Relaxed point defects in AlInO3 (Pnma)

Each is one defect in a periodic cell, named by the atoms that it adds and removes. Nearby atoms may have rearranged, and its site needn't be the most stable one. Unless it was free, the lattice is the bulk crystal's, which may come from another functional.

One O vacancy (Al24In24O71, charge +2), loosely relaxed in r2SCAN+rVV10:
119
Lattice="5.9066 -9.4755 0 5.9066 9.4755 0 0 0 12.5051" pbc="T T T"
O 6.535 -5.562 1.023
O 6.573 -2.423 1.016
O 6.573 4.002 1.016
O 6.536 7.142 1.024
O 3.613 -5.497 1.114
O 9.52 -2.399 1.113
O 3.683 -2.343 1.118
O 6.416 0.789 1.094
O 9.457 0.79 1.137
O 3.683 3.922 1.116
In 4.914 -7.095 1.15
In 5.026 -3.979 1.192
In 5.132 -0.899 1.247
In 10.819 -0.802 1.15
O 0.505 0.789 1.175
In 5.131 2.476 1.247
In 5.026 5.56 1.192
Al 8.05 -5.55 1.965
Al 8.04 -2.408 2.024
Al 2.143 -2.347 1.967
Al 7.974 0.79 2.042
Al 8.04 3.987 2.024
Al 1.47 0.789 2.649
O 2.211 -0.792 2.838
O 2.212 2.371 2.836
O 8.021 -3.99 2.859
O 7.951 -0.809 2.854
O 7.952 2.388 2.854
O 8.021 5.568 2.861
O 4.976 -7.091 3.338
O 10.883 -0.804 3.338
O 5.047 -3.946 3.364
O 5.018 -0.777 3.371
O 5.018 2.358 3.37
O 5.047 5.526 3.365
Al 5.071 -5.523 4.223
Al 5.077 -2.383 4.239
Al 10.868 0.79 4.154
Al 5.077 3.964 4.24
Al 5.072 7.104 4.223
Al 5.073 0.791 4.263
O 0.833 0.79 4.449
In 7.963 -3.955 5.042
In 7.963 5.534 5.043
O 6.605 -5.563 5.064
O 6.6 -2.374 5.078
In 2.135 -0.835 5.072
In 7.96 -0.8 5.051
O 6.609 0.79 5.074
In 2.134 2.415 5.071
In 7.96 2.38 5.052
O 6.601 3.954 5.078
O 6.606 7.143 5.064
O 3.588 -5.526 5.216
O 3.613 -2.388 5.245
O 9.494 -2.37 5.215
O 3.586 0.791 5.243
O 9.49 0.79 5.229
O 3.613 3.967 5.245
O 5.249 -7.135 7.35
O 8.238 -3.955 7.278
O 2.311 -0.766 7.263
O 8.234 -0.792 7.272
O 11.154 -0.762 7.349
O 2.312 2.347 7.263
O 8.235 2.372 7.273
O 8.238 5.535 7.278
O 5.231 -3.956 7.413
O 5.219 -0.791 7.387
O 5.22 2.371 7.387
O 5.232 5.537 7.413
In 3.873 -5.534 7.452
In 3.865 -2.376 7.49
In 9.778 -2.362 7.452
In 3.866 0.79 7.505
In 9.746 0.79 7.481
In 3.866 3.956 7.49
Al 6.738 -7.118 8.272
Al 6.753 -3.957 8.271
Al 0.83 -0.778 8.272
Al 6.739 -0.794 8.251
Al 6.74 2.375 8.251
Al 6.753 5.537 8.271
O 6.786 -5.545 9.127
O 6.771 -2.367 9.118
O 6.764 0.79 9.107
O 6.771 3.947 9.118
O 6.786 7.125 9.128
O 0.875 0.79 9.153
O 3.823 -5.532 9.634
O 9.729 -2.364 9.634
O 9.713 0.79 9.638
O 3.826 -2.347 9.665
O 3.827 0.789 9.677
O 3.827 3.927 9.664
Al 3.799 -3.948 10.493
Al 3.781 -0.787 10.538
Al 9.681 -0.789 10.489
Al 3.782 2.366 10.537
Al 9.681 2.368 10.489
Al 3.799 5.528 10.493
In 6.825 -5.543 11.297
In 6.823 -2.388 11.276
In 6.799 0.789 11.264
In 6.823 3.968 11.275
In 6.823 7.121 11.298
O 8.185 -3.962 11.35
O 8.161 -0.785 11.366
In 0.899 0.792 11.351
O 8.16 2.364 11.366
O 8.185 5.542 11.351
O 5.271 -7.12 11.474
O 5.292 -3.954 11.473
O 2.291 -0.761 11.458
O 11.179 -0.774 11.474
O 2.292 2.34 11.457
O 5.292 5.533 11.474
O 5.261 -0.764 11.558
O 5.261 2.343 11.558

One O vacancy (Al24In24O71), loosely relaxed in r2SCAN+rVV10:
119
Lattice="5.9066 -9.4755 0 5.9066 9.4755 0 0 0 12.5051" pbc="T T T"
O 6.515 -5.517 1.023
O 6.486 -2.308 1.043
O 6.65 0.789 0.958
O 6.486 3.889 1.043
O 6.515 7.097 1.024
O 3.608 -5.479 1.137
O 3.622 -2.352 1.102
O 9.514 -2.417 1.137
O 3.623 3.932 1.101
In 4.94 -7.061 1.165
In 5.004 -3.894 1.208
In 10.845 -0.835 1.165
In 4.778 -0.593 1.202
O 0.552 0.789 1.172
O 9.56 0.79 1.176
In 4.78 2.173 1.202
In 5.004 5.474 1.208
Al 8.024 -5.501 1.972
Al 2.117 -2.395 1.974
Al 7.987 -2.347 2.001
Al 8.029 0.79 2.012
Al 7.987 3.927 2
Al 1.565 0.79 2.614
O 7.978 -3.938 2.858
O 2.167 -0.85 2.868
O 8.022 -0.784 2.892
O 2.168 2.43 2.867
O 8.022 2.363 2.892
O 7.978 5.517 2.858
O 5 -7.077 3.354
O 5.042 -3.943 3.389
O 5.048 -0.791 3.43
O 10.907 -0.819 3.354
O 5.048 2.371 3.43
O 5.042 5.523 3.389
Al 10.896 0.79 4.135
Al 5.076 -5.517 4.234
Al 5.097 -2.371 4.244
Al 5.098 3.95 4.245
Al 5.077 7.097 4.234
Al 5.097 0.79 4.258
O 0.863 0.79 4.435
In 7.973 -3.943 5.035
In 7.962 -0.797 5.048
In 7.963 2.376 5.048
In 7.973 5.523 5.035
O 6.609 -5.55 5.086
O 6.606 -2.381 5.123
In 2.142 -0.844 5.066
O 6.61 0.79 5.139
In 2.141 2.424 5.065
O 6.607 3.961 5.123
O 6.609 7.129 5.086
O 3.6 -5.53 5.236
O 9.506 -2.366 5.236
O 3.591 0.79 5.247
O 9.522 0.79 5.234
O 3.618 -2.403 5.254
O 3.618 3.982 5.254
O 5.262 -7.136 7.345
O 8.245 -3.951 7.281
O 2.316 -0.77 7.258
O 8.246 -0.793 7.284
O 11.168 -0.761 7.345
O 2.317 2.35 7.257
O 8.246 2.373 7.285
O 8.245 5.529 7.282
O 5.244 -3.959 7.411
O 5.228 -0.799 7.422
O 5.228 2.378 7.422
O 5.244 5.54 7.411
In 3.883 -5.536 7.453
In 3.873 -2.385 7.482
In 9.788 -2.361 7.452
In 3.882 0.79 7.478
In 9.756 0.79 7.473
In 3.874 3.965 7.482
Al 6.748 -7.118 8.273
Al 6.762 -3.95 8.278
Al 0.84 -0.779 8.274
Al 6.755 -0.795 8.281
Al 6.755 2.375 8.282
Al 6.762 5.53 8.277
O 6.787 -5.544 9.12
O 6.784 -2.374 9.13
O 0.872 0.79 9.147
O 6.792 0.79 9.117
O 6.784 3.954 9.13
O 6.786 7.123 9.12
O 3.855 -5.533 9.622
O 3.796 -2.376 9.641
O 9.761 -2.362 9.621
O 3.781 0.789 9.627
O 9.758 0.79 9.625
O 3.797 3.956 9.641
Al 3.784 -3.961 10.498
Al 3.784 -0.791 10.488
Al 9.709 -0.789 10.481
Al 3.784 2.371 10.488
Al 9.71 2.369 10.481
Al 3.784 5.541 10.498
In 6.818 -5.518 11.299
O 8.161 -3.928 11.339
In 6.785 -2.345 11.337
O 8.197 -0.799 11.33
In 6.827 0.791 11.322
O 8.198 2.378 11.33
In 6.785 3.922 11.337
O 8.16 5.508 11.338
In 6.816 7.1 11.3
O 2.282 -0.786 11.396
O 5.279 -0.782 11.431
In 0.923 0.789 11.364
O 2.282 2.365 11.395
O 5.279 2.362 11.431
O 5.293 -7.119 11.476
O 5.274 -3.958 11.473
O 11.198 -0.776 11.476
O 5.275 5.537 11.473

One O vacancy (Al24In24O71, charge +1, atomic moments summing to 0.6 μB), loosely relaxed in r2SCAN+rVV10:
119
Lattice="5.9066 -9.4755 0 5.9066 9.4755 0 0 0 12.5051" pbc="T T T"
O 6.522 -5.534 1.024
O 6.514 -2.338 1.039
O 6.567 0.789 1.002
O 6.513 3.917 1.038
O 6.522 7.114 1.025
O 3.607 -5.486 1.126
O 9.514 -2.411 1.125
O 3.649 -2.341 1.109
O 9.514 0.79 1.148
O 3.65 3.92 1.108
In 4.927 -7.074 1.157
In 5.01 -3.929 1.202
In 10.833 -0.822 1.157
In 4.968 -0.732 1.221
O 0.53 0.789 1.174
In 4.968 2.31 1.221
In 5.01 5.508 1.202
Al 8.036 -5.525 1.968
Al 2.128 -2.371 1.97
Al 8.008 -2.371 2.011
Al 8.014 0.79 2.028
Al 8.007 3.95 2.011
Al 1.513 0.79 2.637
O 7.995 -3.96 2.854
O 2.19 -0.82 2.852
O 7.996 -0.791 2.878
O 2.19 2.401 2.852
O 7.996 2.371 2.879
O 7.994 5.539 2.854
O 4.99 -7.085 3.346
O 10.897 -0.811 3.346
O 5.043 -3.944 3.376
O 5.039 -0.781 3.404
O 5.039 2.362 3.404
O 5.043 5.523 3.377
Al 10.883 0.79 4.146
Al 5.074 -5.52 4.227
Al 5.089 -2.376 4.24
Al 5.089 3.956 4.241
Al 5.075 7.1 4.228
Al 5.088 0.791 4.267
O 0.848 0.79 4.446
In 7.969 -3.946 5.036
In 7.969 5.527 5.037
O 6.608 -5.555 5.072
O 6.604 -2.378 5.101
In 2.139 -0.84 5.069
In 7.963 -0.8 5.052
O 6.611 0.79 5.118
In 2.138 2.42 5.069
In 7.963 2.38 5.052
O 6.604 3.958 5.101
O 6.609 7.135 5.072
O 3.596 -5.528 5.227
O 3.616 -2.396 5.247
O 9.502 -2.368 5.226
O 3.589 0.79 5.246
O 9.508 0.79 5.234
O 3.616 3.975 5.247
O 5.255 -7.135 7.348
O 8.24 -3.953 7.279
O 2.313 -0.769 7.26
O 8.24 -0.793 7.28
O 11.161 -0.761 7.348
O 2.313 2.349 7.26
O 8.241 2.374 7.28
O 8.24 5.532 7.279
O 5.238 -3.958 7.412
O 5.222 -0.797 7.403
O 5.222 2.376 7.404
O 5.237 5.539 7.412
In 3.878 -5.534 7.453
In 3.867 -2.383 7.485
In 9.782 -2.361 7.452
In 3.873 0.79 7.49
In 9.75 0.789 7.478
In 3.868 3.962 7.485
Al 6.742 -7.117 8.273
Al 6.756 -3.953 8.275
Al 0.835 -0.779 8.273
Al 6.746 -0.796 8.265
Al 6.746 2.376 8.265
Al 6.756 5.533 8.275
O 6.786 -5.544 9.124
O 6.776 -2.371 9.126
O 0.873 0.789 9.15
O 6.777 0.79 9.109
O 6.776 3.95 9.126
O 6.786 7.123 9.125
O 3.839 -5.531 9.628
O 9.745 -2.364 9.628
O 3.799 0.789 9.649
O 9.736 0.79 9.633
O 3.807 -2.363 9.653
O 3.807 3.943 9.653
Al 3.789 -3.955 10.497
Al 3.78 -0.788 10.51
Al 9.697 -0.79 10.485
Al 3.78 2.368 10.509
Al 9.697 2.37 10.485
Al 3.789 5.535 10.497
In 6.82 -5.529 11.298
O 8.171 -3.942 11.35
In 6.8 -2.364 11.309
O 8.181 -0.794 11.347
In 6.822 0.79 11.284
O 8.181 2.374 11.347
In 6.8 3.943 11.309
O 8.17 5.522 11.35
In 6.818 7.108 11.299
O 2.286 -0.773 11.428
In 0.91 0.79 11.356
O 2.287 2.353 11.427
O 5.284 -7.118 11.475
O 5.281 -3.953 11.476
O 5.27 -0.771 11.487
O 11.19 -0.777 11.475
O 5.27 2.35 11.486
O 5.281 5.532 11.476
